Relaxed crystal structures

YCuSe2 (P3m1), relaxed in HSE06:
{"group": "P3m1", "cell": {"a": 4.096, "c": 6.459}, "sites": [["Y", "1a", 0, 0, 0], ["Se", "1b", "1/3", "2/3", 0.2683], ["Se", "1c", "2/3", "1/3", 0.7677], ["Cu", "1c", "2/3", "1/3", 0.39]]}

NaZrSe2 (R-3m), relaxed in HSE06:
{"group": "R-3m", "cell": {"a": 3.799, "c": 21.498}, "sites": [["Na", "3a", 0, 0, 0], ["Zr", "3b", 0, 0, 0.5], ["Se", "6c", 0, 0, 0.2422]]}

ZrSe2S (P21/m), relaxed in HSE06:
{"group": "P2_1/m", "cell": {"a": 5.295, "b": 3.709, "c": 9.98, "beta": 97.3}, "sites": [["Zr", "2e", 0.2826, 0.25, 0.6368], ["S", "2e", 0.7612, 0.25, 0.5464], ["Se", "2e", 0.4568, 0.25, 0.1953], ["Se", "2e", 0.8962, 0.25, 0.1945]]}

CaZrSe2 (P63/mmc), relaxed in HSE06:
{"group": "P6_3/mmc", "cell": {"a": 3.826, "c": 13.982}, "sites": [["Ca", "2a", 0, 0, 0], ["Zr", "2d", "1/3", "2/3", 0.75], ["Se", "4f", "1/3", "2/3", 0.1309]]}

CaZrSe2 (P63/mmc), relaxed in HSE06:
{"group": "P6_3/mmc", "cell": {"a": 3.794, "c": 14.406}, "sites": [["Ca", "2a", 0, 0, 0], ["Zr", "2b", 0, 0, 0.25], ["Se", "4f", "1/3", "2/3", 0.1322]]}

LuInSe2 (R-3m), relaxed in HSE06:
{"group": "R-3m", "cell": {"a": 4.07, "c": 23.268}, "sites": [["In", "3a", 0, 0, 0], ["Lu", "3b", 0, 0, 0.5], ["Se", "6c", 0, 0, 0.2344]]}
